Relaxed structures: I4/mcm Hf2Ge(101) on Cmcm AgCuS(100)

2 cells of Hf2Ge(101) on 1 of AgCuS(100), with [010] along [010]; the film is strained by +2.2% and −3.6% in the plane and +0.4% along its normal. The learned potential PET-MAD placed the film on the substrate, for up to three pairs of terminations. DFT then relaxed up to 6 Å on each side of the interface, with the rest of the substrate held and the rest of the film rigid, and the same atoms of each slab alone.

The interface (24 Ag, 24 Cu, 12 Ge, 24 Hf and 24 S atoms), relaxed in r2SCAN+rVV10:
108
Lattice="6.7183 0 0 0 8.1124 0 0 0 48" pbc="T T F"
S 4.562 2.02 7.008
S 2.158 6.076 6.997
Ag 3.376 4.06 7.527
Ag 3.348 8.11 7.548
Cu 6.482 2.031 7.962
Cu 0.241 6.07 7.954
Cu 4.181 2.032 9.21
Cu 2.527 6.076 9.204
S 1.445 2.051 9.334
S 5.276 6.106 9.324
Ag 6.674 4.052 9.625
Ag 0.055 8.104 9.605
Ag 3.367 8.111 11.126
Ag 3.363 4.064 11.152
Cu 0.342 2.026 11.328
S 1.972 6.09 11.35
Cu 6.364 6.094 11.324
S 4.743 2.031 11.352
Ag 0 0 13.293
S 1.361 2.028 13.293
Cu 3.635 2.028 13.293
Ag 0 4.056 13.293
Cu 3.083 6.084 13.293
S 5.357 6.084 13.293
Ag 3.359 0 15.26
Cu 0.276 2.028 15.26
S 4.72 2.028 15.26
Ag 3.359 4.056 15.26
S 1.998 6.084 15.26
Cu 6.442 6.084 15.26
Ag 0 0 17.227
S 1.361 2.028 17.227
Cu 3.635 2.028 17.227
Ag 0 4.056 17.227
Cu 3.083 6.084 17.227
S 5.357 6.084 17.227
Ag 3.359 0 19.194
Cu 0.276 2.028 19.194
S 4.72 2.028 19.194
Ag 3.359 4.056 19.194
S 1.998 6.084 19.194
Cu 6.442 6.084 19.194
Ag 0 0 21.16
S 1.361 2.028 21.16
Cu 3.635 2.028 21.16
Ag 0 4.056 21.16
Cu 3.083 6.084 21.16
S 5.357 6.084 21.16
Ag 3.359 0 23.127
Cu 0.276 2.028 23.127
S 4.72 2.028 23.127
Ag 3.359 4.056 23.127
S 1.998 6.084 23.127
Cu 6.442 6.084 23.127
Cu 3.277 2.051 24.866
S 1.14 1.284 25.047
S 5.605 5.376 25.04
Ag 1.065 3.804 25.271
Cu 2.332 6.22 25.319
Ag 5.489 7.829 25.35
Ag 3.692 4.23 26.386
S 4.92 1.881 26.678
Ag 2.88 0.364 26.775
Cu 0.178 5.789 26.801
Cu 0.311 1.282 27.264
S 2.174 6.337 27.586
Ag 1.657 3.407 28.074
Ag 5.09 7.452 28.169
S 5.583 4.918 28.546
Cu 3.891 2.003 28.657
S 0.864 0.85 29.538
Cu 3.664 4.351 29.604
Hf 2.429 7.084 30.048
Hf 5.963 2.913 30.115
Ge 4.644 0.451 30.511
Ge 1.403 4.614 30.524
Hf 5.8 6.113 30.838
Hf 2.505 2.209 30.957
Hf 0.263 0.638 32.208
Hf 3.673 4.733 32.311
Ge 4.729 2.186 32.596
Ge 1.347 6.248 32.559
Hf 0.311 3.725 32.947
Hf 3.63 7.795 32.986
Hf 5.772 6.29 34.248
Hf 2.413 2.238 34.264
Ge 1.346 7.842 34.644
Ge 4.738 3.777 34.666
Hf 5.779 1.273 35.029
Hf 2.428 5.346 35.043
Hf 0.305 3.845 36.319
Hf 3.665 7.902 36.319
Ge 1.36 1.333 36.72
Ge 4.719 5.389 36.72
Hf 3.663 2.871 37.099
Hf 0.304 6.927 37.099
Hf 5.795 1.402 38.402
Hf 2.436 5.458 38.402
Ge 1.382 2.959 38.756
Ge 4.741 7.016 38.756
Hf 2.417 0.414 39.202
Hf 5.776 4.47 39.202
Hf 3.676 2.883 40.344
Hf 0.317 6.939 40.344
Ge 4.806 0.457 41.019
Ge 1.447 4.513 41.019
Hf 0.253 2.05 41.074
Hf 3.612 6.106 41.074

The strained slab of I4/mcm Hf2Ge(101) alone (12 Ge and 24 Hf atoms), relaxed in r2SCAN+rVV10:
36
Lattice="6.7183 0 0 0 8.1124 0 0 0 24" pbc="T T F"
Ge 4.665 0.575 6.611
Hf 5.726 3.153 6.618
Ge 1.306 4.632 6.61
Hf 2.367 7.21 6.618
Hf 2.414 2.209 7.334
Hf 5.773 6.265 7.334
Hf 0.28 0.642 8.467
Hf 3.639 4.699 8.467
Ge 4.687 2.153 8.921
Ge 1.327 6.209 8.921
Hf 0.277 3.714 9.261
Hf 3.636 7.77 9.261
Hf 2.399 2.256 10.585
Hf 5.758 6.312 10.585
Ge 4.704 3.787 10.939
Ge 1.345 7.843 10.939
Hf 5.771 1.296 11.368
Hf 2.411 5.352 11.368
Hf 0.297 3.842 12.628
Hf 3.656 7.898 12.628
Ge 1.351 1.33 13.029
Ge 4.71 5.386 13.029
Hf 3.655 2.867 13.408
Hf 0.296 6.923 13.408
Hf 5.787 1.398 14.711
Hf 2.428 5.455 14.711
Ge 1.373 2.956 15.065
Ge 4.732 7.012 15.065
Hf 2.408 0.41 15.511
Hf 5.768 4.466 15.511
Hf 3.668 2.88 16.654
Hf 0.309 6.936 16.654
Ge 4.798 0.454 17.328
Ge 1.438 4.51 17.328
Hf 0.245 2.046 17.383
Hf 3.604 6.103 17.383
